Relaxed crystal structures

GeSbTe2I (R-3m), relaxed in r2SCAN+rVV10:
{"group": "R-3m", "cell": {"a": 4.25, "c": 62.18}, "sites": [["I", "6c", 0, 0, 0.3603], ["Ge", "6c", 0, 0, 0.0554], ["Te", "6c", 0, 0, 0.7487], ["Sb", "6c", 0, 0, 0.4479], ["Te", "6c", 0, 0, 0.1419]]}

GeSbSe2Br (R-3m), relaxed in r2SCAN+rVV10:
{"group": "R-3m", "cell": {"a": 4.005, "c": 57.725}, "sites": [["Br", "6c", 0, 0, 0.3598], ["Ge", "6c", 0, 0, 0.0546], ["Se", "6c", 0, 0, 0.7485], ["Sb", "6c", 0, 0, 0.4484], ["Se", "6c", 0, 0, 0.1418]]}

GeSbTe2I (R-3m), relaxed in r2SCAN:
{"group": "R-3m", "cell": {"a": 4.277, "c": 64.032}, "sites": [["I", "6c", 0, 0, 0.3618], ["Ge", "6c", 0, 0, 0.0562], ["Te", "6c", 0, 0, 0.7488], ["Sb", "6c", 0, 0, 0.4472], ["Te", "6c", 0, 0, 0.1403]]}

GeSbTe2I (P321), relaxed in r2SCAN+rVV10:
{"group": "P321", "cell": {"a": 11.216, "c": 21.532}, "sites": [["I", "2d", "1/3", "2/3", 0.084], ["I", "6g", 0.186, 0.2401, 0.0861], ["I", "6g", 0.4783, 0.0994, 0.0841], ["Ge", "2d", "2/3", "1/3", 0.1642], ["Ge", "6g", 0.8059, 0.7609, 0.1682], ["Ge", "6g", 0.5247, 0.9024, 0.1676], ["Te", "2c", 0, 0, 0.2447], ["Te", "6g", 0.1423, 0.4296, 0.2437], ["Te", "6g", 0.8577, 0.5714, 0.2452], ["Sb", "2d", "1/3", "2/3", 0.3422], ["Sb", "6g", 0.1913, 0.2388, 0.3377], ["Sb", "6g", 0.4771, 0.097, 0.3392], ["Te", "2d", "2/3", "1/3", 0.4193], ["Te", "6g", 0.8128, 0.7612, 0.4166], ["Te", "6g", 0.523, 0.9035, 0.4191]]}

SnSbTe2I (P321), relaxed in r2SCAN+rVV10:
{"group": "P321", "cell": {"a": 11.495, "c": 22.063}, "sites": [["I", "2d", "1/3", "2/3", 0.0813], ["I", "6g", 0.1858, 0.2397, 0.0838], ["I", "6g", 0.4783, 0.0988, 0.0814], ["Sn", "2d", "2/3", "1/3", 0.1687], ["Sn", "6g", 0.8086, 0.7606, 0.1717], ["Sn", "6g", 0.5235, 0.9033, 0.171], ["Te", "2c", 0, 0, 0.2558], ["Te", "6g", 0.1421, 0.4289, 0.2549], ["Te", "6g", 0.8575, 0.5706, 0.2566], ["Sb", "2d", "1/3", "2/3", 0.3475], ["Sb", "6g", 0.1918, 0.2395, 0.3446], ["Sb", "6g", 0.4767, 0.0966, 0.3462], ["Te", "2d", "2/3", "1/3", 0.4217], ["Te", "6g", 0.8131, 0.7612, 0.4189], ["Te", "6g", 0.5224, 0.9026, 0.4212]]}

SnSbSe2I (P321), relaxed in r2SCAN+rVV10:
{"group": "P321", "cell": {"a": 10.993, "c": 21.09}, "sites": [["I", "2d", "1/3", "2/3", 0.0858], ["I", "6g", 0.1867, 0.2396, 0.0872], ["I", "6g", 0.4779, 0.0978, 0.0855], ["Sn", "2d", "2/3", "1/3", 0.1811], ["Sn", "6g", 0.809, 0.7615, 0.1841], ["Sn", "6g", 0.5234, 0.9034, 0.1839], ["Se", "2c", 0, 0, 0.2652], ["Se", "6g", 0.1417, 0.4284, 0.2641], ["Se", "6g", 0.8574, 0.571, 0.2666], ["Sb", "2d", "1/3", "2/3", 0.3558], ["Sb", "6g", 0.1929, 0.2395, 0.3532], ["Sb", "6g", 0.4761, 0.0969, 0.3544], ["Se", "2d", "2/3", "1/3", 0.424], ["Se", "6g", 0.8138, 0.7603, 0.4216], ["Se", "6g", 0.5219, 0.9019, 0.4239]]}

SnSbTeSeI (P321), relaxed in r2SCAN+rVV10:
{"group": "P321", "cell": {"a": 11.253, "c": 21.559}, "sites": [["I", "2d", "1/3", "2/3", 0.0836], ["I", "6g", 0.187, 0.2394, 0.0859], ["I", "6g", 0.4775, 0.0977, 0.084], ["Sn", "2d", "2/3", "1/3", 0.1763], ["Sn", "6g", 0.8087, 0.7609, 0.1779], ["Sn", "6g", 0.5232, 0.9037, 0.1774], ["Se", "2c", 0, 0, 0.255], ["Se", "6g", 0.1421, 0.4287, 0.2542], ["Se", "6g", 0.8575, 0.5708, 0.2557], ["Sb", "2d", "1/3", "2/3", 0.3402], ["Sb", "6g", 0.1909, 0.2389, 0.3382], ["Sb", "6g", 0.4772, 0.0963, 0.3392], ["Te", "2d", "2/3", "1/3", 0.4185], ["Te", "6g", 0.8121, 0.7613, 0.4161], ["Te", "6g", 0.523, 0.9031, 0.418]]}

SnSbTeSI (R-3m), relaxed in r2SCAN+rVV10:
{"group": "R-3m", "cell": {"a": 4.213, "c": 61.29}, "sites": [["I", "6c", 0, 0, 0.3608], ["Sn", "6c", 0, 0, 0.0603], ["S", "6c", 0, 0, 0.7522], ["Sb", "6c", 0, 0, 0.4464], ["Te", "6c", 0, 0, 0.1409]]}

PbSbTeSeI (P321), relaxed in r2SCAN+rVV10:
{"group": "P321", "cell": {"a": 11.34, "c": 21.795}, "sites": [["I", "2d", "1/3", "2/3", 0.0828], ["I", "6g", 0.1876, 0.2392, 0.0854], ["I", "6g", 0.4771, 0.0971, 0.0834], ["Pb", "2d", "2/3", "1/3", 0.1772], ["Pb", "6g", 0.8092, 0.7606, 0.1786], ["Pb", "6g", 0.5228, 0.9038, 0.1778], ["Se", "2c", 0, 0, 0.2597], ["Se", "6g", 0.1421, 0.4287, 0.2591], ["Se", "6g", 0.8575, 0.5707, 0.2602], ["Sb", "2d", "1/3", "2/3", 0.342], ["Sb", "6g", 0.1908, 0.2391, 0.3403], ["Sb", "6g", 0.477, 0.096, 0.3416], ["Te", "2d", "2/3", "1/3", 0.4193], ["Te", "6g", 0.8121, 0.7614, 0.4169], ["Te", "6g", 0.523, 0.9031, 0.4187]]}

PbSbTeSeI (R-3m), relaxed in r2SCAN+rVV10:
{"group": "R-3m", "cell": {"a": 4.291, "c": 63.408}, "sites": [["Pb", "3a", 0, 0, 0], ["Pb", "3b", 0, 0, 0.5], ["I", "6c", 0, 0, 0.6987], ["Te", "6c", 0, 0, 0.4175], ["Sb", "6c", 0, 0, 0.1106], ["Se", "6c", 0, 0, 0.8051]]}

PbSbTeSeI (Pnma), relaxed in r2SCAN+rVV10:
{"group": "Pnma", "cell": {"a": 12.639, "b": 4.271, "c": 12.534}, "sites": [["Pb", "4c", 0.4908, 0.25, 0.2004], ["Sb", "4c", 0.643, 0.75, 0.4557], ["I", "4c", 0.6247, 0.75, 0.0649], ["Te", "4c", 0.7104, 0.25, 0.3098], ["Se", "4c", 0.4523, 0.75, 0.3774]]}

PbSbTeSeI (R-3m), relaxed in r2SCAN+rVV10:
{"group": "R-3m", "cell": {"a": 4.3, "c": 62.736}, "sites": [["I", "6c", 0, 0, 0.36], ["Pb", "6c", 0, 0, 0.0592], ["Se", "6c", 0, 0, 0.7541], ["Sb", "6c", 0, 0, 0.4489], ["Te", "6c", 0, 0, 0.1422]]}
